Relaxed point defects in Cu3NbO4 (I-42m)

Each is one defect in a periodic cell, named by the atoms that it adds and removes. Nearby atoms may have rearranged, and its site needn't be the most stable one. Unless it was free, the lattice is the bulk crystal's, which may come from another functional.

F in place of one O atom (Cu30FNb10O39, charge +1), loosely relaxed in r2SCAN:
80
Lattice="4.6504 0 9.1373 -9.3009 4.6504 0 -4.6504 -9.3009 0" pbc="T T T"
Nb -6.993 -6.932 0.043
Nb -2.21 -2.316 0.071
Cu -4.958 -0.049 0.068
Cu -0.367 -0.049 0.202
Nb -6.824 2.456 0.189
O -5.787 -3.503 0.808
O -8.212 -5.732 0.922
O -8.084 -1.122 0.908
O -3.326 -5.771 1.027
O -3.456 -1.237 1.048
O -10.47 1.058 1.037
O -5.837 -7.89 1.243
O -10.543 -3.33 1.185
O -8.055 3.505 1.195
O -5.672 1.394 1.3
Cu -5.16 -2.311 2.145
Cu -6.802 -0.158 2.065
Cu -4.751 -6.276 2.164
Cu -11.266 -4.814 2.241
Cu -8.79 -2.362 2.204
Cu -2.141 -0.376 2.176
Cu -0.331 -2.345 2.277
Cu -7.176 -5.225 2.415
Cu -2.305 -4.626 2.617
Cu -4.502 2.396 2.659
O -3.759 -3.438 3.284
O -10.171 -1.18 3.28
O -8.163 1.116 3.293
O -3.296 0.91 3.399
F -3.52 -8.105 3.479
O -8.224 -3.709 3.51
O -5.61 -1.01 3.532
O -5.851 -5.838 3.677
O -0.927 -1.046 3.669
O -5.866 3.474 3.714
Cu -6.957 -2.33 4.077
Cu -2.338 -2.724 4.436
Nb -9.224 0.051 4.471
Cu -2.206 -6.393 4.562
Nb -4.597 -4.664 4.553
Nb -4.467 0.025 4.649
Nb -9.356 -4.655 4.71
Nb 0.101 0.081 4.747
Cu -7.236 2.175 4.695
Cu -2.789 2.318 4.657
O -8.128 -1.186 5.398
O -1.264 -8.045 5.496
O -5.654 -3.543 5.629
O -3.445 -1.293 5.585
O -5.762 1.092 5.598
O -3.699 -5.936 5.724
O -0.99 -3.477 5.664
O -1.097 1.072 5.748
O 1.321 -0.854 5.843
O -8.18 -5.652 5.854
Cu -2.306 -4.714 6.451
Cu 0.261 -2.318 6.627
Cu -7.499 0.017 6.72
Cu -6.962 -4.279 6.885
Cu -2.712 -0.067 6.898
Cu -4.529 1.813 6.864
Cu -9.498 -2.902 6.975
Cu -4.961 -6.981 7.055
Cu -4.65 -2.293 7.149
Cu 2.465 0.054 7.387
O -3.228 -3.507 7.827
O -6.09 -1.129 7.815
O -1.303 -5.961 7.917
O -1.161 -1.224 7.867
O -5.669 3.233 7.982
O 1.294 -3.364 8.098
O -5.87 -5.675 8.182
O -8.177 -3.476 8.245
O 1.136 1.247 8.169
O -3.233 1.311 8.238
Cu 0 -4.781 8.754
Cu -4.665 -0.152 8.765
Nb -2.26 -2.297 9.01
Cu -4.591 -4.143 9.086
Nb -6.938 -2.301 9.095

F in place of one O atom (Cu30FNb10O39, charge -1), relaxed in r2SCAN:
80
Lattice="4.6504 0 9.1373 -9.3009 4.6504 0 -4.6504 -9.3009 0" pbc="T T T"
Nb -11.703 -2.195 0
Nb -2.141 -2.239 0.129
Cu -4.725 -0.28 0.052
Cu -9.423 -0.221 0.095
Cu -0.346 0.115 0.138
O -5.779 -3.547 0.797
O -8.211 -5.625 0.987
O -6.078 -7.748 1.068
O -3.363 -5.626 1.091
O -7.988 -1.278 1.096
O -7.768 3.182 1.123
O -10.87 -3.503 1.2
O -3.264 -1.127 1.181
O -5.524 1.278 1.207
O -1.111 -3.391 1.251
Cu -9.422 -2.382 1.829
Cu -12.57 -4.372 2.019
Cu -6.677 -0.119 1.994
Cu -5.148 -2.323 2.138
Cu 0.034 -1.936 2.253
Cu -1.838 -0.049 2.324
Cu -4.368 2.612 2.443
Cu -4.683 -7.29 2.644
Cu -2.325 -4.585 2.579
Cu -7.17 -4.727 2.667
O -3.751 -3.372 3.27
O -8.06 0.929 3.338
O -5.767 -5.824 3.381
O -8.506 -3.516 3.443
O -10.296 -1.164 3.385
O -3.3 0.938 3.512
O -5.622 -1.064 3.592
O -1.057 -1.352 3.773
O -5.562 3.087 3.906
F -11.527 -4.023 4.044
Cu -6.99 -2.423 4.017
Cu -2.69 -6.6 4.165
Nb -4.708 -4.597 4.426
Nb 0.279 -0.135 4.427
Nb -9.223 -0.004 4.5
Cu -2.458 -2.695 4.595
Cu -7.215 2.132 4.63
Nb -9.44 -4.674 4.711
Nb -4.493 0.013 4.706
Cu -2.707 2.368 4.675
O -8.106 -1.22 5.464
O -0.865 0.889 5.497
O -3.874 -5.906 5.627
O -5.703 -3.511 5.601
O -1.034 -3.576 5.679
O -8.06 -5.526 5.806
O -3.483 -1.155 5.783
O 1.349 -1.033 5.768
O -5.693 0.978 5.814
O -10.131 -3.624 6.106
Cu -2.501 -4.735 6.299
Cu -5.255 -7.001 6.73
Cu 0.252 -2.45 6.691
Cu -4.405 2.221 6.707
Cu -7.46 0.029 6.812
Cu -2.297 0.376 6.759
Cu -6.896 -4.178 6.982
Cu -9.05 -2.167 6.984
Cu 2.375 0.146 7.145
Cu -4.756 -2.316 7.193
O -1.455 -5.761 7.817
O -3.324 -3.491 7.874
O -1.166 -1.289 7.871
O -6.032 -1.052 7.94
O -5.8 -5.807 8.097
O 1.053 1.255 8.088
O -5.619 3.327 8.065
O 1.386 -3.294 8.169
O -3.389 1.041 8.246
O -8.196 -3.486 8.26
Cu 0.002 -5.004 8.914
Nb -2.529 -6.791 9.021
Nb -2.258 -2.345 9.007
Cu -4.817 -4.162 9.075
Nb -2.065 2.149 9.129
